Relaxed structures from a DFT study of one Ar atom in organosilicate glass (SiCOH) with one methyl group to each Si (modelled as Si22C22O33H66)

They can include metastable forms, forms that only their symmetry keeps from distorting, and reference structures, such as a clean host or a free molecule. Many lattices were held, and may come from another functional. Learned potentials proposed many of the starting structures, and made any amorphous part.

A cell of the film with one added Ar (1 Ar, 22 C, 66 H, 33 O and 22 Si atoms), relaxed in r2SCAN+rVV10:
144
Lattice="11.7805 -0.0868 0.4694 -0.0951 12.0112 -0.5051 0.4679 -0.5009 11.1745" pbc="T T T"
O 1.146 5.6 -0.023
O 0.811 10.95 0.275
C 10.36 0.292 0.506
H 10.775 1.304 0.504
Si 2.675 5.632 0.557
H 7.859 9.286 0.647
Si 2.374 10.828 0.706
O 3.083 7.165 0.903
H 7.385 11.71 1.013
C 8.741 8.784 1.058
H 3.161 1.166 1.189
O 7.421 2.671 1.152
H 10.343 3.734 1.338
H 9.343 5.187 1.395
H 10.011 0.076 1.52
H 8.399 7.882 1.577
H 2.785 3.471 1.76
H 5.458 8.634 1.77
H 9.193 9.455 1.792
O 2.467 9.61 1.77
C 3.171 0.356 1.925
H 0.76 1.438 2.019
C 9.645 4.3 1.963
C 2.848 4.53 2.03
C 6.876 11.854 1.971
H 4.22 0.147 2.153
Si 3.1 8.171 2.197
H 6.159 0.552 2.299
H 6.449 10.898 2.293
Si 8.164 3.308 2.459
H 3.836 4.687 2.481
C 0.184 2.021 2.74
H 0.514 3.062 2.691
C 4.878 8.405 2.672
H 2.692 0.7 2.841
H 10.201 4.649 2.841
H 2.093 4.723 2.795
H 6.63 5.2 2.765
H 10.915 1.903 2.914
H 1.074 7.077 3.016
H 5.301 7.496 3.116
H 11.289 9.052 3.116
O 8.624 2.018 3.363
C 6.933 4.343 3.381
H 5.019 9.223 3.385
O 9.31 11.547 3.392
C 1.995 7.44 3.491
H 6.037 3.761 3.622
Si 8.118 0.52 3.74
H 9.759 8.516 3.834
H 2.466 6.598 4.003
C 10.668 9.097 4.017
H 1.705 8.17 4.247
H 3.421 11.119 4.232
H 7.34 4.722 4.324
Si 0.313 1.371 4.449
Si 10.312 10.843 4.471
O 11.698 11.689 4.493
H 4.724 0.389 4.561
H 7.649 9.171 4.663
H 11.213 8.607 4.83
O 1.8 1.598 5.054
H 0.718 4.97 5.103
O 7.37 0.593 5.186
H 4.155 4.985 5.167
C 4.074 -0.118 5.279
H 1.459 9.875 5.414
H 6.516 10.237 5.486
H 4.614 11.406 5.52
C 7.24 9.432 5.646
O 10.993 2.051 5.828
Ar 3.989 8.248 5.884
H 6.708 8.554 6.016
O 9.618 10.944 5.956
Si 2.911 1.047 6.104
O 6.217 2.751 6.149
C 1.128 4.983 6.12
H 5.538 5.589 6.1
C 4.596 5.038 6.167
H 1.799 5.844 6.191
H 1.715 4.07 6.258
H 7.848 6.503 6.291
C 1.086 9.727 6.432
Si 7.22 1.531 6.487
O 3.644 2.376 6.671
H 1.168 8.668 6.687
H 3.918 5.604 6.809
Si 8.594 9.976 6.781
Si 4.901 3.375 6.876
H 11.802 9.894 6.901
O 8.628 2.115 6.98
Si 10.215 2.352 7.216
C 8.028 6.246 7.341
O 9.461 8.715 7.308
O 2.171 0.31 7.351
H 8.257 5.178 7.378
O 10.388 3.938 7.529
O 10.863 6.527 7.596
Si 1.937 10.877 7.586
O 6.535 0.644 7.662
Si 11.535 5.052 7.795
H 7.108 6.419 7.905
Si 9.446 7.237 7.982
H 6.027 8.479 8.003
O 3.432 10.372 8.008
O 8.022 10.774 8.087
H 10.717 0.284 8.439
O 5.19 3.486 8.469
H 1.433 7.791 8.494
C 10.844 1.356 8.618
H 2.778 6.653 8.716
H 11.909 1.541 8.791
H 7.909 3.817 8.943
H 4.774 7.576 8.875
C 5.428 8.45 8.915
O 1.048 11.099 8.92
Si 7.017 -0.118 9.014
H 2.359 2.448 9.177
C 1.971 7.188 9.23
Si 4.519 10.03 9.17
O 5.625 11.232 9.201
O 12.036 4.887 9.343
H 10.302 1.61 9.532
H 3.377 1.075 9.627
O 9.393 7.404 9.598
H 6.119 8.311 9.756
C 3.095 2.094 9.906
Si 4.568 3.195 9.943
O 7.695 0.923 10.043
C 8.168 3.771 10.002
Si 0.83 5.981 10.027
H 2.427 7.863 9.959
H 9.26 3.745 10.082
O 11.253 9.137 10.382
H 7.823 4.704 10.465
O 4.17 4.648 10.564
O 3.751 9.957 10.586
Si 11.992 10.554 10.7
Si 7.362 2.33 10.812
O 5.743 2.525 10.849
Si 10.34 7.87 10.842
H 2.595 2.055 10.88
H 9.969 -0.229 11.003
O 11.355 6.647 11.22

A cell of the film with one added Ar (1 Ar, 22 C, 66 H, 33 O and 22 Si atoms), relaxed in r2SCAN+rVV10:
144
Lattice="11.7805 -0.0868 0.4694 -0.0951 12.0112 -0.5051 0.4679 -0.5009 11.1745" pbc="T T T"
O 1.13 5.553 -0.089
H 5.762 7.802 0.271
H 5.489 9.552 0.26
O 0.822 10.727 0.468
Si 2.603 5.672 0.604
C 10.354 0.135 0.731
H 10.74 1.158 0.766
O 2.926 7.241 0.83
Si 2.431 10.801 0.752
C 5.447 8.656 0.881
H 8.152 9.474 0.879
H 7.178 11.651 1.116
H 2.727 1.232 1.162
O 7.317 2.604 1.218
C 8.953 8.783 1.155
H 10.278 3.61 1.283
H 9.306 5.081 1.355
H 8.497 7.903 1.621
H 9.978 -0.12 1.726
Si 3.808 8.317 1.686
H 6.191 8.772 1.675
C 3.077 0.444 1.834
H 4.17 0.466 1.803
O 2.873 9.661 1.833
C 9.609 4.195 1.924
H 9.58 9.281 1.895
H 2.441 3.645 1.992
H 0.708 1.488 2.146
C 6.73 11.836 2.097
C 2.661 4.702 2.171
H 6.037 0.569 2.459
Si 8.127 3.24 2.486
H 6.271 10.913 2.462
H 3.665 4.753 2.607
H 10.199 4.545 2.779
H 6.691 5.192 2.83
H 2.757 0.681 2.852
H 0.417 3.087 2.857
H 1.949 5.071 2.917
H 10.842 1.91 3.018
H 4.93 6.782 3.199
C 11.883 1.953 3.336
C 4.191 7.582 3.331
H 11.322 8.985 3.287
O 8.594 1.95 3.386
C 6.962 4.321 3.44
O 9.199 11.462 3.456
H 6.043 3.784 3.697
Si 8.04 0.481 3.809
H 3.315 7.145 3.812
H 4.633 8.322 4.004
H 9.791 8.412 3.981
C 10.663 9.047 4.16
H 7.402 4.682 4.376
H 3.294 11.014 4.426
Si 10.225 10.796 4.54
Si 0.231 1.344 4.554
O 11.593 11.667 4.556
H 4.59 0.274 4.662
H 7.493 9.001 4.732
H 0.282 4.939 4.935
H 11.2 8.631 5.019
O 1.73 1.552 5.131
H 4.094 4.953 5.221
O 7.303 0.627 5.253
C 3.958 -0.197 5.421
H 6.468 10.289 5.373
C 7.079 9.426 5.655
H 1.091 9.834 5.674
H 4.516 11.363 5.669
H 1.521 5.857 5.803
H 1.478 4.086 5.922
C 0.861 4.988 5.865
O 10.928 1.998 5.972
O 9.488 10.905 6.002
H 6.425 8.67 6.098
Si 2.822 1.019 6.21
O 6.153 2.784 6.246
Ar 3.122 8.017 6.203
C 4.419 5.014 6.264
H 5.281 5.685 6.319
H 7.58 6.506 6.488
Si 7.143 1.548 6.563
O 3.585 2.343 6.74
C 0.72 9.89 6.701
H 3.605 5.459 6.841
Si 8.448 9.928 6.794
Si 4.812 3.37 6.965
O 8.55 2.106 7.081
H 0.54 8.881 7.073
H 11.53 10.307 7.137
Si 10.133 2.321 7.343
O 9.295 8.642 7.282
H 8.164 5.127 7.424
O 2.046 0.362 7.48
C 7.89 6.183 7.488
O 10.307 3.911 7.63
O 6.45 0.645 7.72
Si 11.465 5.039 7.741
O 10.745 6.503 7.673
H 5.286 8.158 7.717
Si 1.804 10.943 7.739
Si 9.321 7.209 8.043
O 3.316 10.373 7.982
O 7.902 10.718 8.113
H 7.029 6.274 8.156
H 1.493 7.73 8.419
H 10.578 0.262 8.596
O 5.09 3.491 8.56
O 0.401 4.938 8.727
C 10.728 1.332 8.768
H 2.885 6.721 8.847
C 5.298 8.418 8.777
H 11.794 1.501 8.946
Si 6.927 -0.153 9.05
H 7.778 3.776 9.02
H 6.343 8.501 9.092
Si 4.417 10.005 9.12
H 2.259 2.555 9.232
C 1.984 7.203 9.24
O 1.114 11.185 9.188
O 5.52 11.203 9.207
H 4.851 7.586 9.328
O 9.303 7.495 9.646
H 3.174 1.131 9.739
H 10.182 1.599 9.677
Si 0.854 5.937 9.938
C 2.952 2.171 9.986
Si 4.49 3.176 10.039
H 2.289 7.937 9.987
O 7.624 0.849 10.105
C 8.05 3.713 10.075
H 9.142 3.705 10.144
O 11.34 9.074 10.373
O 3.667 9.932 10.544
H 7.692 4.631 10.56
O 4.201 4.618 10.741
Si 10.373 7.839 10.829
H 2.424 2.189 10.946
Si 7.267 2.252 10.873
O 5.645 2.409 10.891
Si 12.032 10.463 10.881
O 11.311 6.529 11.073
H 9.986 -0.388 11.198

A cell of the film (22 C, 66 H, 33 O and 22 Si atoms), relaxed in r2SCAN+rVV10:
143
Lattice="11.7805 -0.0868 0.4694 -0.0951 12.0112 -0.5051 0.4679 -0.5009 11.1745" pbc="T T T"
O 1.058 5.565 0.011
O 0.834 10.756 0.278
C 10.447 0.22 0.535
H 10.893 1.219 0.544
Si 2.528 5.676 0.714
H 7.889 9.34 0.701
Si 2.419 10.813 0.657
H 2.781 1.235 0.949
H 5.463 8.927 0.921
H 10.208 3.593 1.127
O 2.778 7.232 1.087
C 8.769 8.808 1.076
H 7.237 11.701 1.079
O 7.189 2.725 1.2
H 9.296 5.102 1.23
H 10.092 0.003 1.548
H 8.414 7.924 1.617
C 3.094 0.472 1.668
H 4.188 0.465 1.661
H 5.635 7.369 1.735
C 9.588 4.207 1.79
C 5.234 8.384 1.844
H 9.275 9.465 1.785
O 2.691 9.752 1.858
H 2.524 3.556 1.998
H 0.754 1.516 2.087
Si 3.406 8.31 2.145
C 2.679 4.617 2.215
H 6.054 0.581 2.402
Si 8.107 3.3 2.424
H 6.321 10.928 2.395
C 6.857 -0.144 2.557
H 10.225 4.537 2.618
H 3.7 4.717 2.605
H 2.761 0.767 2.666
H 5.771 8.866 2.667
C 0.131 2.05 2.806
H 0.41 3.107 2.792
H 6.739 5.284 2.948
H 10.872 1.891 2.951
H 1.987 4.908 3.011
H 11.246 9.058 3.089
O 8.598 1.991 3.285
O 9.221 11.536 3.436
C 7.043 4.38 3.49
Si 8.053 0.539 3.768
H 6.137 3.847 3.798
C 3.016 7.82 3.885
H 9.758 8.477 3.863
H 1.936 7.711 4.036
C 10.652 9.09 4.01
H 3.492 6.869 4.145
H 3.396 11.204 4.162
H 7.564 4.687 4.403
H 4.646 0.52 4.494
Si 0.247 1.368 4.501
Si 10.256 10.826 4.481
O 11.635 11.684 4.502
H 3.379 8.573 4.595
H 11.242 8.631 4.81
H 7.462 8.872 4.891
H 0.517 4.98 5.049
O 1.719 1.601 5.139
H 4.061 4.866 5.082
C 4.046 -0.039 5.218
O 7.319 0.718 5.213
H 6.604 10.351 5.345
H 1.355 9.881 5.364
H 4.636 11.476 5.408
C 7.109 9.466 5.744
O 10.899 2.017 5.871
C 1.01 5.012 6.028
H 5.428 5.583 5.954
H 1.662 5.89 6.041
O 9.568 10.892 5.966
Si 2.879 1.05 6.136
H 1.628 4.114 6.12
C 4.487 5.038 6.075
O 6.171 2.82 6.327
H 6.372 8.864 6.283
H 7.654 6.57 6.37
C 1.092 9.642 6.399
Si 7.16 1.569 6.571
H 3.793 5.672 6.634
H 1.329 8.589 6.575
O 3.591 2.381 6.735
Si 8.534 9.962 6.815
Si 4.796 3.446 6.94
H 11.789 9.671 6.973
O 8.576 2.102 7.096
H 8.234 5.151 7.25
Si 10.17 2.328 7.283
O 9.369 8.671 7.315
O 2.205 0.238 7.373
C 7.946 6.2 7.359
O 10.352 3.914 7.581
O 10.788 6.506 7.649
Si 1.954 10.781 7.558
O 6.479 0.619 7.7
Si 11.494 5.043 7.794
H 5.149 7.855 7.844
O 3.442 10.218 7.927
H 7.069 6.246 8.01
Si 9.357 7.201 8.005
O 8.039 10.801 8.126
H 10.7 0.256 8.484
O 4.973 3.705 8.533
H 1.453 7.724 8.485
C 10.83 1.327 8.668
H 11.897 1.513 8.826
H 2.822 6.645 8.836
C 5.347 8.261 8.84
H 7.729 3.791 8.943
O 1.114 10.994 8.93
Si 6.969 -0.157 9.043
H 6.432 8.362 8.96
Si 4.507 9.885 9.111
H 2.151 2.79 9.217
O 5.606 11.088 9.166
O 12.075 4.856 9.31
C 1.962 7.165 9.276
H 3.055 1.308 9.547
H 10.301 1.575 9.593
O 9.287 7.399 9.618
H 5.003 7.52 9.569
C 2.858 2.32 9.909
Si 4.405 3.314 10.009
C 8.005 3.74 9.998
Si 0.798 5.95 10.026
H 2.34 7.88 10.01
O 7.562 0.888 10.121
H 9.097 3.695 10.057
O 11.234 9.079 10.325
H 7.686 4.68 10.466
O 3.75 9.844 10.537
Si 12.034 10.448 10.696
Si 7.189 2.317 10.831
O 5.567 2.488 10.795
O 4.127 4.718 10.799
Si 10.296 7.843 10.823
H 2.353 2.251 10.879
H 10.052 -0.267 11.036
O 11.284 6.592 11.168

A cell of the film (22 C, 66 H, 33 O and 22 Si atoms), relaxed in r2SCAN+rVV10:
143
Lattice="11.7805 -0.0868 0.4694 -0.0951 12.0112 -0.5051 0.4679 -0.5009 11.1745" pbc="T T T"
O 1.082 5.548 0.006
O 0.85 10.755 0.279
C 10.453 0.203 0.531
H 10.894 1.204 0.544
Si 2.548 5.662 0.718
H 7.911 9.311 0.714
Si 2.434 10.808 0.661
H 5.469 8.947 0.886
H 2.809 1.229 0.963
O 2.795 7.218 1.09
C 8.795 8.782 1.085
H 7.257 11.683 1.094
O 7.214 2.716 1.209
H 10.227 3.607 1.162
H 9.303 5.109 1.262
H 10.094 -0.018 1.542
H 8.446 7.897 1.626
H 4.205 0.45 1.686
C 3.111 0.463 1.682
H 5.657 7.373 1.665
C 9.597 4.214 1.822
C 5.256 8.385 1.802
H 9.302 9.44 1.792
O 2.705 9.74 1.856
H 2.531 3.546 2.01
H 0.762 1.495 2.087
Si 3.434 8.302 2.134
C 2.688 4.606 2.224
H 6.077 0.578 2.405
Si 8.117 3.295 2.442
H 6.331 10.926 2.412
C 6.875 -0.152 2.568
H 3.708 4.705 2.619
H 5.808 8.851 2.624
H 2.771 0.756 2.678
H 10.225 4.547 2.656
C 0.14 2.034 2.803
H 0.418 3.091 2.781
H 10.881 1.87 2.951
H 1.993 4.904 3.015
H 6.728 5.267 2.956
H 11.262 9.052 3.091
O 8.61 1.987 3.303
O 9.24 11.53 3.443
C 7.037 4.366 3.5
Si 8.07 0.531 3.78
H 6.134 3.825 3.802
C 3.074 7.814 3.881
H 9.78 8.467 3.873
H 1.998 7.696 4.047
C 10.673 9.083 4.015
H 3.562 6.868 4.137
H 3.417 11.196 4.176
H 7.549 4.679 4.417
H 4.661 0.517 4.503
Si 0.262 1.36 4.502
Si 10.276 10.818 4.487
O 11.655 11.676 4.508
H 3.441 8.572 4.584
H 11.269 8.626 4.812
H 7.481 8.876 4.892
H 0.517 4.974 5.035
O 1.736 1.6 5.135
H 4.073 4.863 5.097
C 4.062 -0.04 5.229
O 7.337 0.704 5.226
H 1.385 9.869 5.364
H 6.616 10.345 5.364
H 4.653 11.482 5.423
C 7.129 9.459 5.752
O 10.914 2.008 5.875
C 1.022 5.007 6.008
H 5.439 5.579 5.974
H 1.674 5.885 6.013
O 9.589 10.885 5.973
Si 2.889 1.048 6.139
H 1.641 4.11 6.094
C 4.498 5.032 6.091
O 6.179 2.807 6.33
H 6.399 8.848 6.29
H 7.678 6.56 6.369
C 1.128 9.623 6.399
Si 7.176 1.563 6.579
H 1.388 8.575 6.572
O 3.598 2.376 6.746
H 3.803 5.661 6.653
Si 8.555 9.954 6.821
Si 4.808 3.435 6.95
H 11.823 9.629 6.975
O 8.59 2.107 7.099
Si 10.185 2.324 7.286
H 8.254 5.141 7.254
O 9.39 8.663 7.32
O 2.203 0.234 7.37
C 7.968 6.191 7.36
O 10.374 3.91 7.582
Si 1.97 10.777 7.558
O 6.501 0.615 7.714
O 10.811 6.5 7.653
Si 11.519 5.037 7.787
H 5.143 7.854 7.842
O 3.466 10.236 7.932
H 7.09 6.24 8.01
Si 9.379 7.192 8.008
O 8.062 10.792 8.133
H 10.712 0.252 8.489
O 4.994 3.689 8.543
H 1.474 7.726 8.498
C 10.843 1.323 8.672
H 11.911 1.507 8.828
H 2.845 6.646 8.832
C 5.358 8.261 8.835
H 6.445 8.36 8.938
O 1.125 10.98 8.928
H 7.75 3.787 8.954
Si 6.995 -0.163 9.054
Si 4.526 9.888 9.116
H 2.174 2.776 9.229
O 5.633 11.084 9.181
O 12.114 4.846 9.297
C 1.987 7.16 9.281
H 3.078 1.292 9.555
H 10.316 1.573 9.597
O 9.305 7.387 9.621
H 5.023 7.523 9.571
C 2.881 2.304 9.92
Si 4.429 3.297 10.02
C 8.029 3.734 10.008
Si 0.826 5.936 10.021
H 2.367 7.867 10.021
O 7.594 0.88 10.13
H 9.121 3.689 10.065
O 11.255 9.062 10.332
H 7.71 4.672 10.479
O 3.766 9.843 10.54
Si 12.047 10.437 10.697
Si 7.216 2.308 10.84
O 5.593 2.473 10.803
O 4.153 4.701 10.811
Si 10.317 7.824 10.826
H 2.377 2.233 10.89
H 10.062 -0.286 11.028
O 11.306 6.57 11.16

A cell of the film (22 C, 66 H, 33 O and 22 Si atoms), relaxed in r2SCAN+rVV10:
143
Lattice="11.7805 -0.0868 0.4694 -0.0951 12.0112 -0.5051 0.4679 -0.5009 11.1745" pbc="T T T"
O 1.079 5.559 0.011
O 0.851 10.757 0.278
C 10.459 0.213 0.537
H 10.905 1.212 0.541
Si 2.554 5.671 0.703
H 7.899 9.313 0.731
Si 2.435 10.811 0.66
H 5.486 8.929 0.915
H 2.806 1.233 0.963
H 10.226 3.582 1.131
O 2.81 7.226 1.07
C 8.786 8.788 1.098
H 7.259 11.695 1.082
O 7.209 2.711 1.213
H 9.309 5.087 1.234
H 10.106 0 1.552
H 8.442 7.901 1.641
C 3.111 0.466 1.68
H 4.205 0.455 1.681
H 5.661 7.371 1.729
C 9.607 4.195 1.795
C 5.256 8.385 1.837
H 9.293 9.449 1.802
O 2.706 9.743 1.855
H 2.548 3.552 1.99
H 0.767 1.512 2.089
Si 3.428 8.303 2.135
C 6.785 11.856 2.055
C 2.709 4.612 2.206
H 6.077 0.571 2.409
Si 8.128 3.289 2.437
H 6.344 10.916 2.395
H 10.248 4.532 2.618
H 3.732 4.708 2.591
H 2.773 0.759 2.677
H 5.79 8.867 2.662
C 0.144 2.047 2.808
H 0.426 3.103 2.795
H 10.886 1.89 2.952
H 2.021 4.907 3.004
H 6.768 5.278 2.952
H 11.268 9.045 3.086
O 8.616 1.98 3.3
O 9.246 11.521 3.437
C 7.067 4.375 3.498
Si 8.076 0.523 3.775
H 6.159 3.848 3.808
C 3.04 7.804 3.873
H 9.79 8.46 3.875
H 1.962 7.683 4.023
C 10.682 9.078 4.012
H 3.527 6.858 4.132
H 3.408 11.2 4.166
H 7.59 4.685 4.41
H 4.667 0.51 4.516
Si 0.262 1.361 4.501
Si 10.284 10.813 4.482
O 11.661 11.675 4.497
H 3.395 8.559 4.585
H 11.281 8.624 4.808
H 7.491 8.892 4.887
O 1.734 1.601 5.135
H 4.066 4.862 5.098
H 0.539 4.98 5.057
C 4.056 -0.047 5.232
O 7.344 0.691 5.222
H 1.381 9.87 5.364
H 6.61 10.343 5.382
H 4.635 11.462 5.427
C 7.137 9.46 5.756
O 10.909 1.998 5.877
C 1.028 5.007 6.039
H 5.444 5.569 5.963
O 9.601 10.881 5.969
Si 2.885 1.045 6.14
H 1.643 4.107 6.13
C 4.501 5.027 6.089
H 1.682 5.883 6.057
O 6.173 2.793 6.306
H 6.418 8.832 6.291
H 7.673 6.567 6.378
C 1.128 9.62 6.399
Si 7.173 1.555 6.57
H 1.398 8.574 6.57
O 3.596 2.373 6.746
H 3.816 5.659 6.658
Si 8.564 9.958 6.822
Si 4.812 3.427 6.941
H 11.822 9.617 6.978
O 8.583 2.106 7.095
Si 10.178 2.32 7.285
H 8.25 5.149 7.262
O 9.394 8.668 7.33
O 2.196 0.235 7.371
C 7.962 6.198 7.369
O 10.366 3.908 7.577
Si 1.965 10.777 7.559
O 6.497 0.612 7.708
O 10.803 6.499 7.666
Si 11.508 5.034 7.801
H 5.145 7.858 7.83
O 3.462 10.24 7.932
H 7.084 6.245 8.018
Si 9.373 7.197 8.019
O 8.073 10.805 8.129
H 10.706 0.252 8.493
O 5.012 3.672 8.533
H 1.437 7.726 8.494
C 10.832 1.324 8.676
H 11.898 1.513 8.838
H 2.815 6.649 8.814
C 5.344 8.254 8.831
O 1.117 10.978 8.927
Si 6.996 -0.162 9.049
H 7.75 3.791 8.963
H 6.429 8.341 8.956
Si 4.525 9.887 9.112
H 2.178 2.772 9.214
O 5.641 11.073 9.174
O 12.085 4.84 9.318
C 1.96 7.162 9.272
H 3.081 1.291 9.552
H 10.299 1.572 9.598
O 9.296 7.393 9.632
H 4.988 7.512 9.553
C 2.884 2.305 9.91
Si 4.431 3.299 10.009
C 8.03 3.736 10.016
Si 0.809 5.939 10.029
H 2.347 7.872 10.006
O 7.584 0.885 10.128
H 9.122 3.685 10.071
O 11.244 9.067 10.343
H 7.717 4.676 10.489
O 3.768 9.847 10.539
Si 12.045 10.44 10.701
Si 7.211 2.311 10.844
O 5.59 2.484 10.81
O 4.145 4.711 10.781
Si 10.307 7.83 10.839
H 2.377 2.241 10.879
H 10.063 -0.275 11.04
O 11.294 6.576 11.175

A cell of the film (22 C, 66 H, 33 O and 22 Si atoms), relaxed in r2SCAN+rVV10:
143
Lattice="11.9226 0.101 -0.072 0.0994 11.7058 -0.0318 -0.0716 -0.0326 11.9666" pbc="T T T"
O 4.603 4.736 -0.013
O 2.217 3.635 0.126
O 0.764 1.419 0.231
O 6.162 0.213 0.381
Si 4.578 0.587 0.455
O 4.421 2.189 0.499
Si 3.711 3.629 0.776
Si 10.078 10.591 0.825
O 7.027 4.59 1.056
H 2.978 8.723 1.109
O 8.465 10.627 1.077
O 10.565 0.354 1.206
H 4.56 7.931 1.179
H 3.089 6.973 1.363
Si 11.781 1.383 1.504
H 8.039 7.472 1.478
H 8.404 2.032 1.564
H 0.231 5.585 1.561
C 3.552 7.934 1.609
H 11.945 9.24 1.643
Si 7.284 11.606 1.602
H 10.441 8.317 1.728
O 11.129 2.838 1.803
O 4.072 11.652 1.787
C 10.877 9.309 1.88
C 7.843 1.474 2.318
O 9.328 4.664 2.303
Si 7.794 5.183 2.353
C 7.727 7.021 2.424
C 3.683 3.986 2.58
C 0.104 5.329 2.619
H 6.707 7.356 2.634
H 7.029 2.12 2.664
O 6.381 10.829 2.733
Si 10.774 4.1 2.753
H 3.321 4.998 2.787
H 1.379 11.406 2.797
H 10.777 9.557 2.943
C 0.861 0.697 3.004
H 4.703 3.927 2.978
H 1.077 5.015 3.007
H 3.054 3.28 3.132
H 11.723 6.337 3.08
H 8.517 1.297 3.165
H 1.701 1.373 3.194
H 8.37 7.412 3.221
Si 4.823 11.14 3.154
Si 3.624 8.263 3.425
O 7.056 4.51 3.65
O 4.08 9.817 3.68
H 0.246 0.665 3.909
H 1.205 8.55 3.858
O 4.779 7.31 4.092
H 5.109 1.659 4.163
O 10.738 3.563 4.296
C 2.034 8.019 4.337
H 1.776 6.957 4.39
C 4.654 0.722 4.499
H 3.619 0.934 4.788
Si 7.201 4.787 5.249
H 11.497 7.58 5.159
H 5.191 0.39 5.394
H 9.748 7.337 5.399
H 2.119 8.388 5.367
O 8.77 4.709 5.635
O 6.743 6.314 5.551
Si 5.375 7.183 5.603
H 6.338 9.427 5.615
Si 10.144 3.858 5.782
H 5.163 3.581 5.923
C 10.695 7.563 5.901
H 9.246 1.587 6.077
H 6.595 2.544 6.066
H 0.151 11.385 6.063
C 6.22 3.563 6.208
H 1.909 11.249 6.18
H 10.622 8.563 6.341
C 5.749 8.837 6.327
O 4.259 6.349 6.453
H 4.832 9.395 6.55
O 11.173 4.814 6.609
C 9.834 2.284 6.685
C 1.009 11.576 6.715
H 0.984 0.951 6.905
H 10.756 1.777 6.979
Si 10.997 6.316 7.223
H 6.337 8.734 7.244
H 6.288 3.803 7.274
H 3.758 1.192 7.554
H 9.265 2.494 7.598
H 2.259 4.374 7.829
Si 3.925 6.157 8.033
O 0.995 9.059 7.971
H 3.881 3.696 8.061
O 0.433 6.505 8.146
H 8.317 11.304 8.177
H 4.839 11.564 8.153
O 9.733 6.309 8.259
Si 0.848 10.641 8.294
C 3.207 4.502 8.362
C 4.226 0.787 8.458
O 2.909 7.34 8.483
H 4.988 1.501 8.789
Si 1.353 7.689 8.773
O 5.316 6.367 8.85
O 11.326 11.018 8.921
O 9.937 8.789 9.085
O 7.613 7.578 9.225
O 2.034 11.035 9.334
C 8.518 11.29 9.253
H 3.011 4.385 9.433
Si 9.212 7.355 9.387
H 5.199 9.487 9.408
H 6.011 3.688 9.505
H 8.522 0.622 9.622
Si 10.037 10.322 9.631
H 11.183 2.903 9.715
Si 2.986 0.488 9.787
H 0.211 4.295 9.771
H 7.645 10.863 9.759
Si 6.16 7.284 9.894
H 7.696 3.877 10.02
O 2.173 1.863 10.091
C 11.772 3.584 10.339
C 5.316 8.861 10.299
C 6.681 3.652 10.368
C 1.147 7.878 10.594
H 4.316 8.682 10.705
H 6.675 2.633 10.771
H 0.148 8.213 10.884
H 1.863 8.627 10.951
H 5.883 9.436 11.04
H 11.104 4.011 11.095
H 10.716 6.537 11.144
C 9.641 6.721 11.064
H 1.365 6.935 11.11
O 3.83 11.674 11.109
Si 1.228 2.572 11.211
O 6.395 6.396 11.24
O 10.286 10.228 11.233
H 9.123 5.781 11.279
Si 6.131 4.847 11.66
H 9.359 7.44 11.837
